Relaxed structures: amorphous Ge30Se55S15

A learned potential made each cell by melting and quenching, and DFT then relaxed it at 0 K.

A cell of the glass, with its volume free (30 Ge, 15 S and 55 Se atoms), relaxed in r2SCAN+rVV10:
100
Lattice="14.536 0 0 0 14.536 0 0 0 14.536" pbc="T T T"
Se 4.414 7.957 0.018
Se 13.028 8.09 0.386
Ge 6.921 12.36 0.382
Se 0.041 13.528 0.361
Ge 4.755 10.282 0.47
Ge 9.104 3.897 0.724
Se 11.208 5.013 0.909
Se 7.715 7.004 1.029
Ge 11.305 9.55 1.086
Ge 2.295 13.22 1.126
Ge 8.581 0.214 1.214
Se 2.548 10.858 1.231
S 6.345 14.379 1.183
Ge 0.004 2.667 2.041
Se 6.565 10.625 1.978
Se 12.243 11.497 2.061
Se 2.301 2.068 2.166
Se 14.524 5.038 2.249
Se 12.718 1.467 2.912
S 8.485 3.798 2.877
Se 4.868 5.348 3.047
Ge 7.245 5.676 2.96
Se 10.097 8.78 2.95
Se 2.456 14.503 3.163
Se 9.545 0.311 3.322
Ge 8.793 12.445 3.585
Se 1.691 7.882 3.737
Ge 11.405 10.486 4.084
S 5.209 8.957 4.502
Ge 14.018 5.07 4.596
Se 2.727 11.613 4.73
Se 6.638 12.895 4.687
S 7.869 6.769 4.811
Se 11.642 5.167 4.871
Se 13.295 9.408 5.045
Ge 3.075 9.297 5.065
Ge 13.402 1.509 5.175
S 4.65 5.292 5.237
Se 10.229 11.873 5.517
Se 0.902 6.653 5.628
Se 0.422 3.218 5.695
Ge 5.812 7.157 5.654
Se 0.096 14.169 5.927
Se 11.485 1.338 6.533
Ge 6.702 14.062 6.66
Se 4.321 0.002 6.801
Ge 3.605 12.296 6.848
Se 7.765 1.636 7.08
Ge 11.065 5.84 7.106
S 2.514 8.775 7.164
Se 10.53 8.143 7.262
Se 12.632 9.124 7.284
Se 8.801 5.084 7.448
S 5.353 11.027 7.474
Ge 13.108 0.029 7.714
Se 6.026 7.433 7.995
Ge 4.424 9.177 8.246
S 1.885 12.145 8.262
Se 12.566 12.374 8.378
S 7.618 13.023 8.476
Se 4.928 3.016 8.729
Se 12.533 5.144 8.839
Se 1.662 1.447 8.932
Ge 8.279 0.503 9.105
Se 13.933 1.403 9.504
Se 8.878 4.211 9.646
Ge 2.309 13.802 9.715
Se 1.466 6.912 9.776
Se 10.527 0.667 9.884
Se 1.521 4.578 10.118
Ge 11.13 12.931 10.153
Se 9.645 11.079 10.288
S 3.962 9.57 10.395
Se 4.552 13.722 10.449
Ge 5.156 1.454 10.527
Ge 3.833 4.178 10.492
Ge 10.891 5.065 10.564
Se 7.405 1.257 11.182
Se 5.011 6.08 11.234
Ge 3.221 7.621 11.205
Se 13.077 9.295 11.278
Se 0.789 12.998 11.314
S 11.252 3.277 11.888
S 10.44 6.802 11.939
Ge 11.193 10.583 12.031
S 4.003 2.591 12.078
Se 12.041 12.776 12.358
Se 13.985 5.664 12.568
Ge 12.466 7.503 12.684
S 0.684 2.154 12.838
Ge 1.243 14.452 13.094
S 5.57 11.529 13.325
Se 2.371 8.017 13.382
Ge 12.361 4.251 13.543
Se 9.835 9.637 13.736
Se 3.452 14.307 13.909
Se 7.451 5.164 14.115
Se 9.311 1.832 14.182
Se 13.544 2.18 14.279
Se 9.151 12.859 14.399

A cell of the glass, with its volume free (30 Ge, 15 S and 55 Se atoms), relaxed in r2SCAN+rVV10:
100
Lattice="14.5578 0 0 0 14.5578 0 0 0 14.5578" pbc="T T T"
S 12.979 1.088 0.072
Se 10.487 7.972 0.142
Ge 8.115 8.284 0.31
Se 2.471 3.612 0.425
Ge 9.781 5.889 1.045
Se 7.28 10.381 0.981
Se 13.48 9.172 1.723
Se 2.45 10.299 1.821
Se 7.692 6.575 1.935
Se 0.012 13.181 2.015
Se 4.087 3.993 2.067
Ge 13.347 0.653 2.229
Se 1.174 6.286 2.23
Se 11.396 4.872 2.469
Se 5.358 0.919 2.555
Ge 1.017 8.607 2.707
Se 6.677 13.554 2.872
Se 3.173 0.245 3.023
Ge 3.204 5.849 3.339
Se 9.988 9.847 3.327
Se 4.763 7.646 3.433
S 11.518 0.398 3.508
Se 14.422 2.325 3.502
Se 3.857 10.936 3.608
Ge 12.19 9.232 3.71
S 8.308 2.987 3.924
Se 6.542 4.277 4.248
Ge 10.092 4.321 4.392
S 1.149 8.521 4.9
Ge 12.709 1.587 4.991
Se 12.471 7.24 5.018
Se 7.34 10.423 4.951
S 12.886 10.698 5.294
Ge 6.719 13.743 5.258
Ge 3.31 0.477 5.413
Ge 2.448 10.236 5.387
S 3.161 5.464 5.568
Ge 9.705 11.004 5.566
Se 9.435 6.129 5.777
Ge 4.426 7.318 5.762
Se 8.964 14.373 5.802
Se 11.483 3.295 6.04
Se 1.06 12.003 6.122
Se 5.471 0.981 6.192
S 6.114 11.808 6.181
Se 2.072 2.32 6.315
Ge 7.323 5.188 6.294
Se 13.414 0.003 6.664
Ge 12.339 8.967 6.662
Se 2.994 13.16 6.832
S 6.178 6.917 7.1
Se 3.757 9.198 7.08
Se 10.206 9.214 7.515
Ge 0.575 1.214 7.766
Se 7.21 3.304 7.838
Se 8.704 0.129 8.082
Se 14.188 8.548 8.093
S 14.06 2.948 8.654
S 8.867 12.542 8.808
Se 3.26 3.754 9.278
Se 1.79 14.556 9.435
Se 8.375 6.633 9.478
Ge 8.17 4.329 9.699
Se 11.649 11.19 9.811
S 0.291 5.92 9.946
Ge 13.531 9.748 9.982
Ge 0.996 3.811 10.052
Se 5.153 12.969 10.176
Se 10.103 3.311 10.514
Se 4.374 7.271 10.506
Ge 7.512 12.803 10.533
Se 10.447 7.127 10.651
Se 0.59 11.289 10.766
S 12.932 0.065 10.97
Ge 4.037 5.023 11.13
Ge 13.086 12.394 11.286
Ge 0.514 0.558 11.36
Se 7.843 0.386 11.553
Se 6.412 4.532 11.688
Se 12.815 8.413 11.878
S 8.049 11.122 11.898
Ge 10.608 5.148 12.013
Ge 14.131 6.462 11.973
Ge 5.6 14.358 12.055
Se 0.707 2.804 12.17
Se 7.553 7.802 12.627
Ge 5.197 7.909 12.648
Se 4.243 1.66 12.658
Se 4.382 10.098 12.815
Se 12.691 4.949 13.111
S 1.309 13.887 13.066
Se 1.369 7.13 13.323
Se 6.075 2.874 13.375
Ge 2.987 5.376 13.42
Ge 6.413 11.142 13.45
Se 12.544 11.992 13.56
Se 9.272 4.364 13.818
Se 5.537 13.224 14.14
Ge 14.005 13.66 14.331
S 4.633 6.548 14.359

A cell of the glass, with its volume free (30 Ge, 15 S and 55 Se atoms), relaxed in r2SCAN+rVV10:
100
Lattice="14.5914 0 0 0 14.5914 0 0 0 14.5914" pbc="T T T"
Se 8.358 1.44 0.225
Se 9.459 6.358 0.32
Ge 3.48 3.036 0.36
Ge 4.945 12.419 0.498
S 3.502 5.351 0.608
Ge 7.234 5.509 0.631
Ge 1.487 6.197 0.646
S 9.028 10.183 0.598
Se 6.091 7.584 0.678
Se 1.981 8.559 0.713
Se 1.083 2.651 1.037
Ge 8.297 8.21 1.299
Se 2.929 12.243 1.719
Se 6.888 12.884 1.79
Se 13.812 14.502 2.022
Se 11.538 0.383 2.454
Se 0.157 5.774 2.58
S 4.061 0.948 2.653
Se 7.564 4.335 2.671
Se 11.897 8.479 2.701
Ge 2.286 8.615 3.062
Se 11.419 2.573 3.292
S 8.171 8.138 3.538
Se 5.4 4.377 3.567
Se 4.581 9 3.633
Ge 3.666 13.546 3.605
S 1.006 10.347 3.772
Se 11.968 12.019 3.857
Se 1.867 6.479 4.001
Ge 5.251 2.083 4.17
Ge 10.247 7.723 4.22
Se 7.405 1.189 4.584
Ge 12.381 9.831 4.605
Se 10.386 5.398 4.777
Se 5.471 12.608 4.841
Se 2.001 13.5 5.284
Se 14.553 9.547 5.528
Ge 11.671 1.798 5.579
Se 13.704 0.57 5.71
Ge 12.196 13.316 5.843
Ge 4.598 8.931 6.005
Se 10.194 14.584 6.049
Se 10.725 9.038 6.125
Se 4.262 1.944 6.33
Se 14.139 5.603 6.547
Se 6.753 9.876 6.466
Ge 3.763 12.395 6.468
Se 4.182 6.636 6.552
Ge 11.777 5.265 6.694
Ge 6.492 1.321 6.798
Se 2.99 10.245 7.149
S 11.403 3.155 7.345
Se 12.744 11.773 7.573
Se 7.965 2.957 7.67
S 6.548 13.998 8.028
Se 7.768 6.636 8.073
S 11.174 6.655 8.368
Ge 5.439 6.403 8.546
Se 4.461 13.565 8.482
Ge 7.091 8.903 8.606
Se 0.832 8.115 8.8
Ge 14.396 5.985 8.884
S 4.981 4.462 9.541
Ge 12.004 12.822 9.571
Se 9.828 13.711 9.585
Ge 7.049 3.574 9.741
S 1.073 4.361 9.769
Se 8.56 10.302 9.825
Se 5.179 8.353 9.881
Se 12.298 5.625 9.952
S 13.532 14.323 10.145
Se 8.657 5.148 10.602
Se 10.186 1.225 10.715
S 0.915 11.556 10.753
Se 6.684 1.675 11.135
Ge 1.482 8.374 11.07
Se 11.784 11.011 11.092
S 2.474 10.37 11.35
Ge 12.293 0.739 11.711
Ge 1.67 4.986 11.827
Se 8.56 9.084 11.829
Se 3.133 6.841 11.852
Ge 13.879 10.8 12.148
Se 2.723 2.885 12.32
Se 9.732 3.795 12.274
Se 14.131 8.462 12.421
Se 13.273 2.755 12.491
Se 8.415 12.783 12.702
Ge 7.716 2.763 12.979
Se 1.045 14.272 13.096
Se 6.124 4.424 13.443
Se 0.008 5.474 13.449
Ge 7.697 10.651 13.43
S 11.752 14.043 13.446
Ge 0.735 1.976 13.456
S 5.057 14.222 13.728
Se 5.331 10.429 13.823
Ge 7.216 14.037 14.325
Ge 13.733 13.646 14.383
Se 14.042 11.309 14.473

A cell of the glass, with its volume free (30 Ge, 15 S and 55 Se atoms), relaxed in r2SCAN+rVV10:
100
Lattice="14.466 0 0 0 14.466 0 0 0 14.466" pbc="T T T"
Ge 1.38 6.596 0.13
Se 0.476 0.166 0.171
S 10.01 2.849 0.832
Se 6.691 6.986 0.778
Se 5.336 3.459 0.91
S 11.736 14.439 0.941
Se 10.338 8.518 1.142
Se 10.588 6.223 1.483
Ge 8.108 8.566 1.956
Se 3.312 0.192 2.096
Se 7.779 10.923 2.087
S 3.695 8.833 2.239
Ge 11.317 1.726 2.308
Ge 6.315 5.164 2.292
Se 1.537 5.716 2.323
Ge 5.24 1.601 2.395
Se 7.19 0.227 2.534
Se 13.089 3.266 2.562
Se 0.227 9.805 2.672
Ge 3.273 6.939 3.375
S 5.056 11.601 3.429
Se 11.685 12.25 3.366
Se 8.11 4.136 3.474
Ge 9.526 6.027 3.621
Ge 2.328 9.727 3.825
S 5.033 5.715 4.042
Se 2.113 2.502 4.118
Se 8.292 7.952 4.231
Ge 6.271 13.312 4.237
Se 10.251 1.125 4.336
Ge 13.21 10.693 4.276
Ge 14.243 2.569 4.507
Se 3.09 11.859 4.561
Se 5.243 2.318 4.713
Se 11.233 5.446 5.138
Ge 11.806 13.945 5.059
S 11.822 9.186 5.191
Se 14.027 0.343 5.261
Se 2.549 7.929 5.393
Se 8.1 12.432 5.491
Se 4.755 0.183 5.558
Se 2.301 4.251 5.747
Se 0.056 11.62 6.02
Se 13.366 7.935 6.158
Se 14.426 4.195 6.268
Se 8.763 3.097 6.838
Ge 10.037 5.063 7.132
Se 11.438 12.762 7.125
Se 7.661 14.005 7.264
Ge 14.02 9.773 7.483
Se 8.586 6.886 7.683
Se 5.672 4.563 7.901
S 1.587 9.391 8.286
S 4.961 9.408 8.425
Ge 9.757 13.808 8.42
Se 11.794 4.82 8.706
Se 10.772 8.785 8.755
Se 3.272 1.711 8.926
Se 1.874 11.49 9.011
Ge 8.769 2.551 9.142
Se 12.469 10.32 9.231
Ge 7.297 5.642 9.255
Se 10.752 1.291 9.359
Ge 5.206 2.909 9.512
Se 2.899 6.278 9.567
Se 6.893 1.23 9.763
Ge 11.672 6.869 9.92
Ge 3.944 10.793 9.879
Ge 4.559 7.906 10.04
S 9.235 12.399 10.125
S 8.617 4.328 10.498
Se 13.93 7.229 10.541
S 5.033 12.581 10.565
S 0.865 0.105 10.808
Se 6.605 7.146 10.944
Ge 2.422 1.649 11.144
S 5.106 3.84 11.546
S 3.592 9.295 11.508
Ge 3.185 5.021 11.557
Se 1.273 3.644 11.656
Se 12.645 12.871 11.703
Ge 10.289 13.118 11.953
Se 10.716 6.573 12.114
Ge 13.886 0.276 12.506
Se 12.656 2.308 12.488
S 9.334 0.556 12.633
Ge 12.933 7.136 12.69
Ge 5.113 11.973 12.737
Se 4.033 1.168 12.854
Se 6.355 9.981 13.062
Se 3.547 6.277 13.534
Se 10.055 11.443 13.619
Se 1.075 8.83 13.806
Se 2.973 11.891 13.755
Se 6.586 13.493 13.759
Ge 10.954 1.404 13.877
Se 13.915 5.389 13.973
Se 13.232 9.126 13.951
Ge 7.772 11.483 14.223
Ge 2.776 14.212 14.26

A cell of the glass, with its volume free (30 Ge, 15 S and 55 Se atoms), relaxed in r2SCAN+rVV10:
100
Lattice="14.4087 0 0 0 14.4087 0 0 0 14.4087" pbc="T T T"
Se 13.682 6.675 0.085
Se 5.299 14.373 0.07
Se 10.616 10.157 0.297
Se 8.992 13.763 0.5
Se 8.706 2.993 0.648
Se 7.305 6.66 0.868
Se 12.936 3.065 1.029
Ge 14.209 4.96 1.677
Ge 7.35 4.504 1.84
Se 2.125 4.466 1.94
Se 10.846 7.185 2.067
Ge 4.037 10.62 2.185
S 5.245 3.893 2.278
S 4.566 8.455 2.268
Se 12.528 12.505 2.345
Ge 5.459 14.026 2.394
Se 14.284 14.017 2.627
Ge 8.619 6.991 2.825
Se 5.98 11.804 2.913
Ge 13.132 1.783 2.999
S 7.148 0.877 3.175
S 2.164 11.037 3.333
Se 10.872 1.305 3.432
Se 3.652 0.722 3.473
Ge 5.472 2.232 3.756
S 8.397 4.965 3.773
Se 13.666 5.393 3.981
Se 13.206 9.243 4.043
Ge 12.067 7.157 4.099
Se 7.933 8.872 4.072
Ge 11.357 13.52 4.187
Ge 5.617 8.35 4.251
Se 9.355 12.287 4.456
Se 0.144 2.271 4.77
Se 1.947 7.548 5.018
S 5.49 6.305 5.155
Ge 2.568 9.825 5.18
Ge 0.376 14.191 5.232
Se 4.845 9.981 5.786
Se 5.609 3.105 5.925
Se 10.531 6.722 5.883
S 12.637 13.521 5.965
Se 6.14 13.542 6.291
Ge 3.63 6.553 6.4
Ge 13.706 9.432 6.358
Ge 8.512 13.381 6.393
Se 9.042 1.276 6.637
Se 1.123 10.862 6.769
Ge 6.699 1.325 7.015
Se 2.415 4.574 7.007
Se 11.743 10.288 7.386
S 13.753 7.464 7.458
Ge 11.556 7.932 7.668
Se 7.445 9.36 7.961
Se 7.612 5.408 8.262
S 3.97 11.194 8.433
Se 9.199 12.199 8.364
Se 4.063 7.555 8.509
Se 3.474 13.323 8.543
Se 10.896 3.861 8.624
Se 14.321 2.392 8.717
Ge 6.446 7.398 8.885
Se 3.292 4.284 9.181
Se 6.3 1.885 9.287
Se 3.956 2.072 9.343
Ge 6.063 10.77 9.303
Se 13.557 13.116 9.446
Ge 9.538 5.502 9.697
Se 10.41 7.718 9.714
Se 7.369 12.725 9.727
Ge 12.743 3.556 10.09
Ge 14.178 0.76 10.439
S 13.137 5.655 10.76
Ge 2.813 13.076 10.83
Se 5.117 9.442 11.077
Se 6.697 7.723 11.235
S 1.86 11.092 11.206
Ge 14.155 11.76 11.317
S 12.954 9.875 11.395
Se 1.959 7.079 11.642
S 4.932 12.95 11.555
S 9.906 11.797 11.737
Se 8.472 1.362 11.759
Se 12.594 1.917 11.802
Se 1.685 0.479 11.859
Se 9.435 5.3 12.076
Se 5.961 4.518 12.421
Ge 0.165 5.75 12.473
Ge 8.057 3.469 12.823
S 1.044 3.76 12.835
Ge 11.717 11.084 12.826
Se 4.398 2.95 13.232
Se 10.11 0.586 13.272
Se 13.366 12.755 13.319
Se 3.187 6.84 13.614
Ge 5.182 12.181 13.665
Ge 8.984 11.671 13.778
Se 6.921 10.549 13.85
Ge 2.768 4.51 14.05
Se 3.261 11.006 14.39

A cell of the glass, with its volume free (30 Ge, 15 S and 55 Se atoms), relaxed in r2SCAN+rVV10:
100
Lattice="14.5076 0 0 0 14.5076 0 0 0 14.5076" pbc="T T T"
Se 7.677 7.437 0.174
Ge 14.41 14.421 0.24
Se 2.299 14.487 0.183
Se 5.392 2.815 0.471
Ge 9.95 7.001 0.638
Se 2.321 4.607 1.164
Se 2.698 11.524 1.235
S 14.044 1.864 1.282
Se 13.134 12.757 1.312
Ge 6.588 14.031 1.394
Se 7.259 1.809 1.462
S 14.024 6.662 1.605
Se 3.177 7.829 1.835
Se 10.861 8.886 1.772
S 8.317 12.687 1.964
Se 10.678 5.306 2.149
Ge 3.884 3.201 2.273
Ge 12.123 7.104 2.734
Se 6.084 9.775 2.733
Se 14.487 9.924 2.665
Ge 3.714 9.97 2.734
Ge 1.013 7.803 2.807
S 2.875 1.446 3.219
Se 5.143 13.521 3.212
Ge 6.847 11.924 3.473
Se 0.963 13.382 3.726
Se 10.512 2.007 3.821
S 11.21 12.524 3.927
Se 13.582 3.909 4.108
S 4.745 4.036 4.179
Ge 0.887 11.129 4.487
S 1.48 6.776 4.719
S 2.986 10.36 4.845
Se 8.724 0.964 4.893
S 12.409 7.476 4.902
Ge 3.789 2.22 5.109
Ge 14.003 5.934 5.267
Ge 9.628 13.294 5.296
Se 14.223 0.073 5.367
Ge 11.807 3.075 5.517
Se 7.808 11.789 5.641
Ge 12.63 12.835 5.665
Se 5.249 0.722 6.238
Se 7.899 6.025 6.307
Se 5.727 9.088 6.258
Se 13.945 10.95 6.344
S 2.262 2.444 6.743
S 10.971 4.746 6.801
Ge 7.652 8.156 7.327
Se 10.943 13.291 7.271
Se 12.773 1.916 7.364
Se 0.032 5.645 7.538
Se 9.63 9.389 7.641
Se 4.479 4.552 7.682
Ge 3.512 0.889 7.833
Se 2.22 13.452 7.991
Ge 12.75 4.214 8.067
Ge 6.612 5.33 8.148
Se 2.675 7.692 8.426
Ge 4.744 8.794 8.386
Se 6.57 7.496 9.437
Se 4.886 10.85 9.467
Se 7.35 3.728 9.706
Se 9.586 6.148 9.69
Se 0.037 1.693 9.831
Ge 10.223 8.434 9.785
S 0.624 10.421 9.794
Ge 4.942 3.592 9.871
S 12.431 8.255 9.886
Se 4.309 1.307 10.03
Se 0.971 14.094 9.951
Se 11.993 12.018 10.098
Se 9.435 0.635 10.248
Se 8.339 13.102 10.251
Se 12.575 4.39 10.402
Ge 1.907 8.673 10.452
Se 1.878 3.436 10.622
Ge 13.186 10.129 10.847
Ge 0.216 4.943 11.333
Ge 9.982 11.753 11.34
Ge 3.694 10.132 11.405
Se 9.099 9.551 11.532
Se 4.073 4.884 11.556
Ge 9.361 5.49 12.01
Se 0.831 7.205 11.986
Se 8.473 1.659 12.237
Se 2.725 12.131 12.199
Se 13.546 14.141 12.543
Se 10.084 3.251 12.661
Se 7.193 5.895 12.94
Se 11.067 6.727 13.066
S 2.068 1.606 13.184
Se 5.148 9.62 13.227
Se 13.277 10.062 13.194
S 10.257 12.457 13.435
Se 13.819 4.416 13.473
Ge 12.487 12.287 13.591
Se 5.763 13.56 13.741
Ge 4.256 11.715 13.96
Ge 0.937 3.057 14.499
